Relaxed structures from a DFT study of the reaction O-H* + O-Hf(NEtMe)3* → (O)2Hf(NEtMe)2* + HNEtMe (later ligand exchange; following O-H* + Hf(NEtMe)4 → O-Hf(NEtMe)3* + HNEtMe; the grafted Hf is bonded to one O and two OH of the surface) on hydroxylated α-Al2O3(0001), with 15.3 bridging OH per nm²

They can include metastable forms and reference structures, such as a clean host or a free molecule. Learned potentials proposed many of the starting structures, and made any amorphous part.

A slab (Al49C9H44HfN3O84), relaxed in r2SCAN+rVV10 with the first 35 atoms held:
190
Lattice="12.5758 0 0 -6.2879 10.891 0 0 0 25" pbc="T T F"
Al 0.001 0 6
Al 8.085 1.556 6
Al 3.594 3.112 6
Al -0.897 4.668 6
Al 7.187 6.224 6
Al 2.696 7.78 6
Al -1.796 9.335 6
O 11.002 0.59 6.137
O 1.299 1.069 6.137
O 3.871 1.453 6.137
O 6.511 2.146 6.137
O 9.383 2.625 6.137
O -0.621 3.009 6.137
O 2.019 3.702 6.137
O 4.892 4.181 6.137
O 7.464 4.565 6.137
O -2.472 5.258 6.137
O 0.401 5.737 6.137
O 2.972 6.121 6.137
O 5.612 6.814 6.137
O -4.091 7.293 6.137
O -1.519 7.677 6.137
O 1.121 8.369 6.137
O 3.994 8.848 6.137
O 6.565 9.233 6.137
O -3.37 9.925 6.137
O -0.498 10.404 6.137
O 2.074 10.789 6.137
Al 5.391 1.038 7.002
Al 0.899 2.594 7.002
Al 8.984 4.149 7.002
Al 4.492 5.705 7.002
Al 0.001 7.261 7.002
Al -4.491 8.817 7.002
Al 3.594 10.373 7.002
Al 2.694 0.517 7.281
Al 10.779 2.073 7.282
Al 6.291 3.63 7.279
Al 1.797 5.19 7.281
Al -2.694 6.744 7.28
Al 5.39 8.298 7.281
Al 0.9 9.854 7.281
O 4.27 0.071 8.282
O 6.786 0.56 8.276
O 9.598 0.932 8.277
O -0.216 1.623 8.284
O 2.295 2.119 8.288
O 5.104 2.49 8.283
O 7.872 3.173 8.279
O 10.388 3.666 8.282
O 0.615 4.043 8.285
O 3.377 4.731 8.278
O 5.892 5.222 8.276
O 8.705 5.598 8.276
O -1.115 6.29 8.278
O 1.399 6.783 8.278
O 4.21 7.154 8.276
O 6.973 7.842 8.279
O -3.094 8.341 8.275
O -0.286 8.716 8.275
O 2.478 9.4 8.28
O 4.992 9.891 8.276
O -4.778 10.27 8.28
Al 3.595 3.117 9.145
Al 7.195 6.218 9.148
Al -1.799 9.336 9.15
Al 8.088 1.55 9.15
Al -0.898 4.67 9.151
Al 2.699 7.783 9.166
Al 6.284 10.887 9.151
Al 5.383 1.041 9.612
Al 0.899 2.592 9.611
Al 8.989 4.143 9.612
Al 4.501 5.712 9.601
Al -0.007 7.274 9.608
Al -4.498 8.812 9.612
Al 3.586 10.358 9.616
O 2.978 6.338 10.44
O 8.356 0.119 10.461
O 11.182 0.468 10.463
O 1.103 0.963 10.476
O 3.85 1.687 10.473
O 6.694 2.034 10.464
O 9.204 2.515 10.47
O -0.599 3.223 10.495
O 2.196 3.617 10.493
O 4.702 4.079 10.471
O 7.473 4.782 10.453
O -2.276 5.131 10.468
O 0.207 5.629 10.456
O 5.809 6.694 10.457
O 8.31 7.182 10.462
O -1.529 7.905 10.45
O 1.301 8.255 10.462
O 3.797 8.732 10.47
O 6.555 9.442 10.465
O -3.197 9.816 10.466
O -0.695 10.307 10.459
Al 1.793 5.264 11.333
Al 2.678 0.515 11.388
Al 10.783 2.058 11.393
Al 6.305 3.627 11.381
Al -2.676 6.737 11.386
Al 5.373 8.266 11.407
Al 0.895 9.85 11.384
Al 8.064 1.569 11.725
Al 3.59 3.136 11.708
Al -0.897 4.676 11.729
Al 7.186 6.242 11.712
Al -1.83 9.367 11.719
Al 6.24 10.85 11.718
Al 2.64 7.769 11.774
O 4.219 7.295 12.534
O -0.286 8.891 12.531
O 4.037 0.009 12.618
O 6.928 0.446 12.603
O 9.603 1.098 12.568
O -0.459 1.461 12.649
O 2.363 2.08 12.599
O 5.109 2.644 12.561
O 7.663 3.092 12.625
O -2.002 3.542 12.62
O 6.055 5.103 12.571
H 3.984 5.288 12.606
O 8.724 5.758 12.563
O -1.296 6.206 12.599
O 1.598 6.607 12.64
H -0.538 6.815 12.646
O 6.771 7.749 12.626
O -2.937 8.22 12.611
O 2.257 9.319 12.634
O 5.108 9.743 12.595
H 3.026 9.914 12.643
O -4.775 10.45 12.564
H 4.791 0.622 12.654
H 0.39 1.908 12.724
H 1.068 3.423 12.729
H 8.409 3.715 12.654
O 0.686 4.316 12.684
O 3.235 4.66 12.678
H 7.521 8.364 12.653
H 7.296 0.154 13.441
H 6.424 4.842 13.417
H -2.547 7.938 13.443
H 9.77 1.324 13.482
H 2.634 1.897 13.505
H 5.298 2.834 13.48
H -1.644 3.265 13.467
H 8.891 6 13.475
H 4.28 7.315 13.495
H -0.123 9.069 13.455
H 5.387 9.466 13.47
H -4.581 10.592 13.49
Hf 1.826 5.487 14.379
H 4.885 4.839 14.681
H 0.946 8.313 14.799
H -0.304 3.219 14.945
H 0.678 1.748 14.998
H -2.004 5.157 15.033
H -0.813 8.131 15.046
H 3.533 9.038 14.953
H 5.635 6.382 15.063
N 1.734 3.579 15.269
N 3.512 6.27 15.346
C 0.56 2.758 15.432
C 4.839 5.684 15.366
C 0.182 7.853 15.436
H 3.803 3.348 15.459
N 0.382 6.425 15.509
H 5.123 8.523 15.563
H 2.885 1.873 15.723
H -2.413 6.686 15.816
C 4.07 8.665 15.83
C 2.882 2.966 15.912
C -1.967 5.701 15.981
C 3.441 7.359 16.319
H 5.094 5.316 16.374
H 0.262 8.321 16.431
H 0.28 2.611 16.487
C -0.52 5.813 16.469
H 2.398 7.541 16.578
H 4.032 9.432 16.608
H -0.147 4.817 16.712
H -2.585 5.181 16.718
H 3.94 7.046 17.251
C 2.958 3.202 17.419
H -0.505 6.387 17.411
H 3.005 4.275 17.616
H 3.843 2.726 17.852
H 2.08 2.802 17.929

A slab (Al49C9H44HfN3O84), relaxed in r2SCAN+rVV10 with the first 35 atoms held:
190
Lattice="12.5758 0 0 -6.2879 10.891 0 0 0 25" pbc="T T F"
Al 0.001 0 6
Al 8.085 1.556 6
Al 3.594 3.112 6
Al -0.897 4.668 6
Al 7.187 6.224 6
Al 2.696 7.78 6
Al -1.796 9.335 6
O 11.002 0.59 6.137
O 1.299 1.069 6.137
O 3.871 1.453 6.137
O 6.511 2.146 6.137
O 9.383 2.625 6.137
O -0.621 3.009 6.137
O 2.019 3.702 6.137
O 4.892 4.181 6.137
O 7.464 4.565 6.137
O -2.472 5.258 6.137
O 0.401 5.737 6.137
O 2.972 6.121 6.137
O 5.612 6.814 6.137
O -4.091 7.293 6.137
O -1.519 7.677 6.137
O 1.121 8.369 6.137
O 3.994 8.848 6.137
O 6.565 9.233 6.137
O -3.37 9.925 6.137
O -0.498 10.404 6.137
O 2.074 10.789 6.137
Al 5.391 1.038 7.002
Al 0.899 2.594 7.002
Al 8.984 4.149 7.002
Al 4.492 5.705 7.002
Al 0.001 7.261 7.002
Al -4.491 8.817 7.002
Al 3.594 10.373 7.002
Al 2.695 0.517 7.281
Al 10.779 2.073 7.282
Al 6.291 3.63 7.279
Al 1.797 5.19 7.28
Al -2.694 6.744 7.28
Al 5.39 8.298 7.282
Al 0.9 9.854 7.281
O 4.271 0.071 8.282
O 6.787 0.56 8.277
O 9.599 0.932 8.278
O -0.216 1.623 8.284
O 2.295 2.119 8.287
O 5.105 2.491 8.283
O 7.872 3.173 8.28
O 10.388 3.666 8.281
O 0.615 4.043 8.284
O 3.377 4.731 8.278
O 5.892 5.222 8.277
O 8.704 5.597 8.276
O -1.116 6.29 8.278
O 1.399 6.784 8.278
O 4.209 7.154 8.277
O 6.973 7.842 8.278
O -3.093 8.341 8.275
O -0.286 8.716 8.276
O 2.478 9.401 8.28
O 4.992 9.891 8.277
O -4.778 10.269 8.28
Al 3.595 3.117 9.145
Al -0.899 4.671 9.149
Al 7.194 6.218 9.148
Al 8.089 1.55 9.152
Al 2.698 7.783 9.167
Al -1.799 9.337 9.151
Al 6.285 10.887 9.151
Al 5.385 1.041 9.612
Al 0.899 2.591 9.611
Al 8.988 4.141 9.612
Al 4.5 5.712 9.602
Al -0.006 7.274 9.605
Al -4.497 8.812 9.612
Al 3.588 10.36 9.617
O 2.974 6.337 10.442
O 8.359 0.121 10.463
O 11.183 0.469 10.466
O 1.104 0.961 10.472
O 3.852 1.686 10.471
O 6.696 2.035 10.464
O 9.206 2.516 10.474
O -0.6 3.222 10.494
O 2.196 3.616 10.491
O 4.7 4.08 10.473
O 7.471 4.782 10.455
O -2.278 5.129 10.465
O 0.207 5.629 10.452
O 5.809 6.695 10.456
O 8.31 7.181 10.462
O -1.525 7.905 10.455
O 1.3 8.257 10.464
O 3.797 8.731 10.47
O 6.557 9.441 10.465
O -3.194 9.815 10.465
O -0.693 10.307 10.461
Al 1.79 5.259 11.332
Al 2.679 0.513 11.384
Al 10.788 2.058 11.401
Al 6.302 3.627 11.382
Al -2.678 6.736 11.382
Al 5.373 8.266 11.409
Al 0.898 9.854 11.385
Al 8.067 1.572 11.727
Al 3.585 3.134 11.709
Al -0.899 4.669 11.723
Al 7.184 6.241 11.712
Al -1.825 9.368 11.722
Al 6.244 10.85 11.719
Al 2.64 7.775 11.774
O 4.215 7.298 12.532
O -0.28 8.897 12.545
O 4.039 0.009 12.619
O 6.93 0.451 12.605
O 9.606 1.1 12.573
O 2.363 2.071 12.591
O 5.108 2.644 12.557
O 7.661 3.094 12.627
O -1.992 3.54 12.63
O 6.045 5.106 12.57
H 3.986 5.276 12.612
O 8.725 5.756 12.562
O -1.287 6.208 12.582
O 1.586 6.617 12.643
H -0.528 6.817 12.568
O 6.772 7.747 12.627
O -2.939 8.222 12.604
O 2.259 9.325 12.631
O 5.112 9.745 12.592
H 3.028 9.92 12.64
O -4.771 10.445 12.562
H 4.793 0.622 12.652
O -0.443 1.464 12.652
H 0.411 1.907 12.707
H 8.404 3.719 12.659
O 0.683 4.333 12.679
O 3.227 4.659 12.683
H 7.52 8.365 12.65
H 1.054 3.441 12.783
H 7.294 0.163 13.446
H 6.387 4.853 13.43
H 9.773 1.331 13.486
H 2.644 1.859 13.489
H 5.311 2.817 13.476
H -1.616 3.277 13.474
H 8.886 6.005 13.472
H 4.273 7.271 13.494
H -2.579 7.964 13.456
H -0.099 9.125 13.457
H 5.387 9.463 13.467
H -4.582 10.604 13.487
Hf 1.824 5.525 14.376
H -0.83 7.472 14.413
H 4.821 4.712 14.769
H 3.756 9.059 14.864
H 0.273 2.044 15.122
H 3.716 3.025 15.141
H 5.671 6.223 15.089
H -0.372 3.696 15.246
H 0.924 9.101 15.194
N 1.72 3.601 15.252
N 3.543 6.281 15.31
H 2.599 1.691 15.432
C 4.82 5.598 15.404
C -0.503 7.487 15.45
H 5.297 8.416 15.484
C 0.431 3.034 15.587
N 0.455 6.417 15.642
H -0.727 9.65 15.6
C 2.803 2.756 15.687
C 4.259 8.649 15.743
C 0.031 8.882 15.792
H -1.402 7.292 16.06
C 3.512 7.41 16.239
H 5.023 5.271 16.435
H 2.474 7.688 16.419
H 4.28 9.424 16.514
H 0.282 2.907 16.67
H 0.317 8.962 16.843
C 0.505 6.021 17.043
C 3.11 2.818 17.184
H 1.257 5.244 17.196
H 3.934 7.098 17.208
H 3.946 2.163 17.444
H -0.465 5.626 17.38
H 3.368 3.841 17.465
H 0.761 6.86 17.706
H 2.247 2.51 17.777

A slab (Al49C9H44HfN3O84), relaxed in r2SCAN+rVV10 with the first 35 atoms held:
190
Lattice="12.5758 0 0 -6.2879 10.891 0 0 0 25" pbc="T T F"
Al 0.001 0 6
Al 8.085 1.556 6
Al 3.594 3.112 6
Al -0.897 4.668 6
Al 7.187 6.224 6
Al 2.696 7.78 6
Al -1.796 9.335 6
O 11.002 0.59 6.137
O 1.299 1.069 6.137
O 3.871 1.453 6.137
O 6.511 2.146 6.137
O 9.383 2.625 6.137
O -0.621 3.009 6.137
O 2.019 3.702 6.137
O 4.892 4.181 6.137
O 7.464 4.565 6.137
O -2.472 5.258 6.137
O 0.401 5.737 6.137
O 2.972 6.121 6.137
O 5.612 6.814 6.137
O -4.091 7.293 6.137
O -1.519 7.677 6.137
O 1.121 8.369 6.137
O 3.994 8.848 6.137
O 6.565 9.233 6.137
O -3.37 9.925 6.137
O -0.498 10.404 6.137
O 2.074 10.789 6.137
Al 5.391 1.038 7.002
Al 0.899 2.594 7.002
Al 8.984 4.149 7.002
Al 4.492 5.705 7.002
Al 0.001 7.261 7.002
Al -4.491 8.817 7.002
Al 3.594 10.373 7.002
Al 2.694 0.517 7.281
Al 10.779 2.073 7.282
Al 6.291 3.63 7.279
Al 1.797 5.19 7.279
Al -2.695 6.744 7.28
Al 5.39 8.298 7.282
Al 0.9 9.854 7.281
O 4.271 0.07 8.282
O 6.787 0.56 8.277
O 9.599 0.932 8.278
O -0.216 1.622 8.284
O 2.295 2.118 8.285
O 5.105 2.49 8.281
O 7.872 3.174 8.281
O 10.388 3.666 8.281
O 0.614 4.043 8.283
O 3.378 4.73 8.275
O 5.893 5.222 8.276
O 8.704 5.597 8.277
O -1.116 6.29 8.279
O 1.398 6.785 8.277
O 4.21 7.155 8.275
O 6.973 7.842 8.278
O -3.093 8.34 8.275
O -0.287 8.716 8.276
O 2.477 9.401 8.279
O 4.992 9.892 8.277
O -4.778 10.269 8.28
Al 3.596 3.117 9.14
Al -0.9 4.67 9.149
Al 8.089 1.55 9.152
Al 7.193 6.219 9.15
Al 2.699 7.784 9.164
Al -1.8 9.336 9.152
Al 6.284 10.886 9.153
Al 5.386 1.04 9.612
Al 0.898 2.59 9.608
Al 8.987 4.143 9.614
Al 4.501 5.713 9.602
Al -0.006 7.274 9.605
Al -4.499 8.81 9.614
Al 3.588 10.361 9.618
O 2.971 6.337 10.431
O 8.359 0.124 10.461
O 11.182 0.47 10.469
O 1.102 0.96 10.47
O 3.851 1.684 10.466
O 6.695 2.036 10.465
O 9.206 2.519 10.474
O -0.598 3.221 10.496
O 2.198 3.616 10.483
O 4.702 4.078 10.469
O 7.47 4.782 10.461
O -2.277 5.129 10.468
O 0.21 5.627 10.452
O 5.81 6.694 10.456
O 8.311 7.18 10.462
O -1.523 7.906 10.458
O 1.298 8.256 10.466
O 3.796 8.733 10.466
O 6.555 9.441 10.467
O -3.194 9.814 10.465
O -0.692 10.307 10.464
Al 1.797 5.258 11.323
Al 2.677 0.512 11.38
Al 10.787 2.06 11.402
Al 6.3 3.627 11.387
Al -2.677 6.734 11.386
Al 5.37 8.265 11.414
Al 0.9 9.857 11.384
Al 8.067 1.577 11.726
Al 3.588 3.128 11.698
Al -0.889 4.669 11.725
Al 7.182 6.241 11.717
Al -1.825 9.368 11.725
Al 6.241 10.85 11.724
Al 2.639 7.775 11.77
O 4.212 7.314 12.517
O 4.037 0.012 12.615
O 6.934 0.453 12.607
O 9.604 1.109 12.575
O 2.356 2.074 12.577
O 5.106 2.641 12.555
O 7.658 3.099 12.628
O -1.985 3.544 12.634
O 6.034 5.111 12.582
H 4.017 5.254 12.596
O 8.722 5.759 12.569
O -1.281 6.206 12.58
O 1.594 6.606 12.643
H -0.526 6.821 12.581
O 6.773 7.75 12.626
O -2.934 8.218 12.608
H 7.523 8.367 12.649
O -0.28 8.901 12.559
O 2.253 9.324 12.628
O 5.109 9.747 12.6
O -4.771 10.447 12.564
H 4.788 0.628 12.653
O -0.447 1.464 12.657
H 0.405 1.907 12.72
H 1.078 3.422 12.735
H 8.397 3.729 12.663
O 0.7 4.316 12.681
O 3.243 4.657 12.665
H 3.033 9.904 12.659
H 7.324 0.164 13.436
H 6.368 4.862 13.447
H 9.765 1.354 13.485
H 2.639 1.872 13.476
H 5.287 2.829 13.476
H -1.605 3.273 13.474
H 8.875 6.022 13.478
H 4.218 7.148 13.476
H -2.569 7.95 13.455
H -0.102 9.158 13.464
H 5.392 9.441 13.464
H -4.576 10.608 13.486
Hf 1.872 5.505 14.36
H -0.656 7.559 14.475
H -2.14 5.654 15.027
H 3.003 1.751 15.143
H 0.571 1.953 15.107
H 4.948 4.946 15.074
H 5.66 6.556 15.078
H 2.537 8.323 15.133
N 3.553 6.478 15.151
H 3.972 3.222 15.271
H -0.165 3.561 15.252
N 1.931 3.586 15.269
C 4.852 5.942 15.522
C -0.674 7.165 15.49
H 4.263 8.448 15.48
C 3.049 2.755 15.633
C 0.672 2.943 15.59
H -2.853 7.2 15.56
N 0.46 6.284 15.654
C -2.03 6.492 15.72
C 3.362 7.835 15.655
H -0.585 8.026 16.177
H 0.528 2.787 16.668
H -2.132 6.117 16.739
H 3.151 7.872 16.732
C 5.099 5.835 17.024
C 3.2 2.469 17.13
C 0.663 5.955 17.06
H 6.052 5.338 17.222
H 1.59 5.393 17.192
H 4.138 1.946 17.327
H 2.388 1.841 17.498
H -0.147 5.343 17.48
H 4.304 5.264 17.506
H 5.138 6.82 17.492
H 3.194 3.399 17.699
H 0.733 6.87 17.668

A slab (Al49C9H44HfN3O84), relaxed in r2SCAN+rVV10 with the first 35 atoms held:
190
Lattice="12.5758 0 0 -6.2879 10.891 0 0 0 25" pbc="T T F"
Al 0.001 0 6
Al 8.085 1.556 6
Al 3.594 3.112 6
Al -0.897 4.668 6
Al 7.187 6.224 6
Al 2.696 7.78 6
Al -1.796 9.335 6
O 11.002 0.59 6.137
O 1.299 1.069 6.137
O 3.871 1.453 6.137
O 6.511 2.146 6.137
O 9.383 2.625 6.137
O -0.621 3.009 6.137
O 2.019 3.702 6.137
O 4.892 4.181 6.137
O 7.464 4.565 6.137
O -2.472 5.258 6.137
O 0.401 5.737 6.137
O 2.972 6.121 6.137
O 5.612 6.814 6.137
O -4.091 7.293 6.137
O -1.519 7.677 6.137
O 1.121 8.369 6.137
O 3.994 8.848 6.137
O 6.565 9.233 6.137
O -3.37 9.925 6.137
O -0.498 10.404 6.137
O 2.074 10.788 6.137
Al 5.39 1.038 7.002
Al 0.899 2.594 7.002
Al 8.984 4.149 7.002
Al 4.492 5.705 7.002
Al 0.001 7.261 7.002
Al -4.49 8.817 7.002
Al 3.594 10.373 7.002
Al 2.695 0.518 7.281
Al 10.78 2.075 7.281
Al 6.291 3.631 7.282
Al 1.795 5.187 7.28
Al -2.694 6.743 7.282
Al 5.391 8.298 7.282
Al 0.898 9.856 7.28
O 4.275 0.069 8.282
O 6.789 0.562 8.278
O 9.599 0.933 8.276
O -0.214 1.618 8.279
O 2.299 2.116 8.279
O 5.107 2.492 8.282
O 7.869 3.178 8.28
O 10.384 3.671 8.28
O 0.616 4.044 8.279
O 3.376 4.733 8.284
O 5.889 5.224 8.28
O 8.702 5.6 8.281
O -1.116 6.291 8.278
O 1.399 6.785 8.275
O 4.204 7.153 8.281
O 6.972 7.842 8.281
O -3.092 8.339 8.278
O -0.285 8.714 8.279
O 2.477 9.402 8.279
O 4.993 9.891 8.275
O -4.773 10.266 8.277
Al 8.088 1.558 9.149
Al 3.596 3.109 9.148
Al 2.69 7.781 9.147
Al -6.283 10.884 9.148
Al -0.901 4.669 9.158
Al 7.19 6.22 9.153
Al -1.799 9.337 9.153
Al 5.389 1.04 9.614
Al 0.898 2.584 9.607
Al 8.989 4.157 9.619
Al 4.488 5.709 9.612
Al -0.014 7.271 9.605
Al -4.487 8.809 9.617
Al 3.593 10.372 9.607
O 0.211 5.636 10.439
O 8.363 0.127 10.457
O 11.188 0.471 10.457
O 1.121 0.956 10.46
O 3.868 1.68 10.468
O 6.693 2.038 10.471
O 9.199 2.521 10.463
O -0.609 3.228 10.463
O 2.206 3.592 10.471
O 4.693 4.084 10.484
O 7.463 4.786 10.464
O -2.276 5.139 10.481
O 2.955 6.333 10.471
O 5.8 6.701 10.459
O 8.307 7.182 10.475
O -1.523 7.901 10.467
O 1.301 8.26 10.468
O 3.808 8.736 10.455
O 6.567 9.45 10.463
O -3.184 9.812 10.469
O -0.681 10.302 10.465
Al 1.75 5.179 11.325
Al 2.702 0.511 11.4
Al 10.783 2.068 11.376
Al 6.293 3.632 11.395
Al -2.679 6.724 11.422
Al 5.395 8.292 11.39
Al 0.907 9.867 11.379
Al 12.558 0.006 11.714
Al 8.069 1.584 11.723
Al 3.574 3.13 11.717
Al 7.165 6.245 11.72
Al 2.694 7.807 11.718
Al -1.808 9.34 11.719
Al -0.866 4.656 11.752
O 4.221 7.299 12.526
O 6.943 0.451 12.611
O 9.609 1.096 12.565
O -0.408 1.545 12.583
O 2.438 2.02 12.594
H 0.35 2.155 12.571
O 5.103 2.67 12.577
O 7.661 3.1 12.63
O -2.022 3.53 12.611
O 6.026 5.115 12.592
O 8.685 5.761 12.589
O -1.302 6.192 12.575
H 0.65 7.103 12.605
O 6.761 7.763 12.628
O -2.94 8.221 12.617
O -0.255 8.886 12.576
O 2.284 9.334 12.606
O 5.133 9.776 12.597
H 3.04 9.945 12.64
O -4.768 10.442 12.575
O -2.214 10.865 12.626
H 4.819 0.597 12.659
H 8.404 3.727 12.664
O 0.668 4.334 12.656
O 3.158 4.69 12.667
H 3.913 5.316 12.676
O 1.547 6.715 12.655
H 7.513 8.379 12.657
H 7.347 0.169 13.436
H -1.632 3.236 13.437
H 6.382 4.849 13.443
H 5.475 9.486 13.446
H 9.771 1.364 13.469
H 2.722 1.806 13.487
H 5.284 2.878 13.494
H 8.818 6.029 13.499
H -0.996 6.239 13.515
H 4.34 7.447 13.465
H -2.584 8.004 13.481
H -0.155 9.227 13.465
H -4.614 10.698 13.485
Hf 1.61 5.093 14.33
H 0.337 2.191 14.513
H 5.178 5.971 14.862
H 2.468 8.201 14.882
H 0.474 8.003 15.03
N -0.147 6.029 15.09
H -1.132 4.178 15.232
H 4.2 8.075 15.182
N 3.128 6.237 15.266
H 1.558 1.313 15.427
C 0.908 2.207 15.436
H 4.308 4.522 15.362
H -1.24 7.806 15.401
C 3.211 7.667 15.476
N 1.643 3.444 15.591
H -2.16 5.574 15.588
C 4.402 5.598 15.559
C -0.23 7.387 15.596
C -1.14 5.163 15.705
H 0.205 2.059 16.273
H 3.086 7.963 16.528
H 4.12 2.654 16.553
H -0.976 4.996 16.777
C 2.179 3.544 16.945
C 4.938 5.804 16.977
H 2.538 4.562 17.099
H 5.86 5.235 17.117
C 0.071 7.54 17.086
H 2.943 1.519 17.221
H 5.169 6.855 17.159
C 3.295 2.551 17.263
H 1.029 7.072 17.319
H 0.119 8.595 17.364
H 1.36 3.392 17.669
H 4.222 5.482 17.735
H -0.697 7.071 17.703
H 3.689 2.723 18.267

A slab (Al49C9H44HfN3O84), relaxed in r2SCAN+rVV10 with the first 35 atoms held:
190
Lattice="12.5758 0 0 -6.2879 10.891 0 0 0 25" pbc="T T F"
Al 0.001 0 6
Al 8.085 1.556 6
Al 3.594 3.112 6
Al -0.897 4.668 6
Al 7.187 6.224 6
Al 2.696 7.78 6
Al -1.796 9.335 6
O 11.002 0.59 6.137
O 1.299 1.069 6.137
O 3.871 1.453 6.137
O 6.511 2.146 6.137
O 9.383 2.625 6.137
O -0.621 3.009 6.137
O 2.019 3.702 6.137
O 4.892 4.181 6.137
O 7.464 4.565 6.137
O -2.472 5.258 6.137
O 0.401 5.737 6.137
O 2.972 6.121 6.137
O 5.612 6.814 6.137
O -4.091 7.293 6.137
O -1.519 7.677 6.137
O 1.121 8.369 6.137
O 3.994 8.848 6.137
O 6.565 9.233 6.137
O -3.37 9.925 6.137
O -0.498 10.404 6.137
O 2.074 10.789 6.137
Al 5.391 1.038 7.002
Al 0.899 2.594 7.002
Al 8.984 4.149 7.002
Al 4.492 5.705 7.002
Al 0.001 7.261 7.002
Al -4.491 8.817 7.002
Al 3.594 10.373 7.002
Al 2.694 0.517 7.281
Al 10.779 2.073 7.282
Al 6.291 3.63 7.279
Al 1.797 5.19 7.28
Al -2.694 6.744 7.28
Al 5.39 8.298 7.281
Al 0.9 9.854 7.281
O 4.27 0.071 8.282
O 6.786 0.56 8.276
O 9.598 0.931 8.277
O -0.215 1.623 8.284
O 2.295 2.119 8.288
O 5.104 2.49 8.283
O 7.872 3.173 8.278
O 10.388 3.666 8.282
O 0.615 4.043 8.285
O 3.378 4.73 8.278
O 5.892 5.222 8.276
O 8.705 5.598 8.276
O -1.115 6.289 8.278
O 1.399 6.784 8.278
O 4.21 7.154 8.276
O 6.973 7.842 8.278
O -3.094 8.342 8.274
O -0.286 8.715 8.275
O 2.479 9.4 8.279
O 4.992 9.891 8.276
O -4.778 10.27 8.28
Al 3.595 3.117 9.145
Al 7.195 6.218 9.148
Al -1.799 9.336 9.15
Al 8.088 1.55 9.15
Al -0.898 4.671 9.151
Al 2.699 7.782 9.166
Al 6.283 10.887 9.151
Al 5.383 1.04 9.612
Al 0.899 2.592 9.611
Al 8.99 4.143 9.612
Al 4.502 5.712 9.6
Al -0.007 7.274 9.608
Al -4.497 8.812 9.612
Al 3.587 10.359 9.616
O 2.979 6.338 10.439
O -1.529 7.905 10.45
O 8.356 0.119 10.461
O 11.182 0.469 10.463
O 1.103 0.963 10.475
O 3.85 1.687 10.473
O 6.695 2.034 10.464
O 9.204 2.515 10.469
O -0.599 3.223 10.495
O 2.197 3.618 10.493
O 4.703 4.079 10.471
O 7.474 4.782 10.452
O -2.276 5.131 10.468
O 0.207 5.629 10.455
O 5.81 6.695 10.455
O 8.311 7.182 10.462
O 1.302 8.256 10.461
O 3.798 8.732 10.47
O 6.556 9.442 10.465
O -3.196 9.816 10.466
O -0.695 10.307 10.459
Al 1.794 5.264 11.333
Al 2.678 0.515 11.387
Al 10.784 2.059 11.393
Al 6.304 3.627 11.38
Al -2.675 6.737 11.385
Al 5.374 8.267 11.407
Al 0.895 9.851 11.383
Al 8.064 1.569 11.725
Al 3.59 3.137 11.709
Al -0.896 4.676 11.729
Al 7.187 6.242 11.712
Al -1.83 9.368 11.72
Al 6.241 10.851 11.719
Al 2.641 7.77 11.773
O 4.22 7.295 12.533
O -0.285 8.891 12.529
O 4.037 0.01 12.618
O 6.928 0.447 12.603
O 9.603 1.098 12.567
O -0.458 1.461 12.649
O 2.364 2.08 12.6
O 5.11 2.644 12.56
O 7.663 3.092 12.625
O -2.002 3.541 12.619
O 6.055 5.103 12.569
H 3.985 5.289 12.609
O 8.724 5.758 12.564
O -1.296 6.206 12.599
O 1.598 6.608 12.639
H -0.537 6.814 12.647
O 6.772 7.749 12.626
O -2.936 8.22 12.612
O 2.257 9.32 12.632
O 5.11 9.744 12.594
H 3.026 9.916 12.642
O -4.773 10.45 12.563
H 4.792 0.621 12.654
H 0.39 1.91 12.729
H 1.07 3.424 12.733
H 8.409 3.716 12.656
O 0.688 4.317 12.684
O 3.235 4.661 12.679
H 7.522 8.364 12.653
H 7.294 0.154 13.441
H 6.419 4.844 13.417
H -2.542 7.936 13.442
H 9.774 1.319 13.482
H 2.639 1.892 13.504
H 5.304 2.83 13.478
H -1.645 3.264 13.466
H 8.889 6.004 13.475
H 4.283 7.315 13.494
H -0.121 9.064 13.454
H 5.389 9.466 13.469
H -4.575 10.592 13.488
Hf 1.827 5.49 14.379
H 4.88 4.817 14.683
H 0.962 8.324 14.792
H 0.645 1.766 15.001
H -0.321 3.248 14.953
H 3.551 9.031 14.952
H -2.001 5.181 15.05
H 5.641 6.358 15.059
H -0.796 8.154 15.052
N 1.722 3.585 15.274
N 3.518 6.261 15.344
C 0.539 2.776 15.437
C 4.841 5.665 15.365
C 0.2 7.871 15.435
H 3.787 3.325 15.463
N 0.392 6.442 15.511
H 5.142 8.502 15.55
H 2.846 1.87 15.752
H -2.401 6.717 15.826
C 4.092 8.653 15.824
C 2.862 2.965 15.924
C -1.959 5.73 15.994
C 3.457 7.351 16.317
H 5.094 5.299 16.373
H 0.289 8.341 16.428
H 0.259 2.631 16.492
C -0.51 5.838 16.477
H 2.416 7.54 16.578
H 4.067 9.421 16.602
H -0.14 4.842 16.724
H -2.577 5.218 16.736
H 3.957 7.037 17.248
C 2.944 3.224 17.427
H -0.488 6.417 17.416
H 3.016 4.299 17.605
H 3.818 2.736 17.867
H 2.057 2.852 17.943
